Relaxed crystal structures

Co3ZnC (Pm-3m), relaxed in PBEsol:
{"group": "Pm-3m", "cell": {"a": 3.684}, "sites": [["Co", "3c", 0, 0.5, 0.5], ["Zn", "1a", 0, 0, 0], ["C", "1b", 0.5, 0.5, 0.5]]}

TiFe3C (Pm-3m), relaxed in PBEsol:
{"group": "Pm-3m", "cell": {"a": 3.7}, "sites": [["Fe", "3c", 0, 0.5, 0.5], ["Ti", "1a", 0, 0, 0], ["C", "1b", 0.5, 0.5, 0.5]]}

Fe3SiC (Cmcm), relaxed in PBEsol:
{"group": "Cmcm", "cell": {"a": 2.726, "b": 9.827, "c": 7.327}, "sites": [["Fe", "4c", 0, 0.9606, 0.25], ["Fe", "8f", 0, 0.6296, 0.4644], ["Si", "4c", 0, 0.2554, 0.25], ["C", "4a", 0, 0, 0]]}

Co3SiC (Cmcm), relaxed in PBEsol:
{"group": "Cmcm", "cell": {"a": 2.766, "b": 9.551, "c": 7.231}, "sites": [["Co", "4c", 0, 0.9467, 0.25], ["Co", "8f", 0, 0.6305, 0.4704], ["Si", "4c", 0, 0.2478, 0.25], ["C", "4a", 0, 0, 0]]}
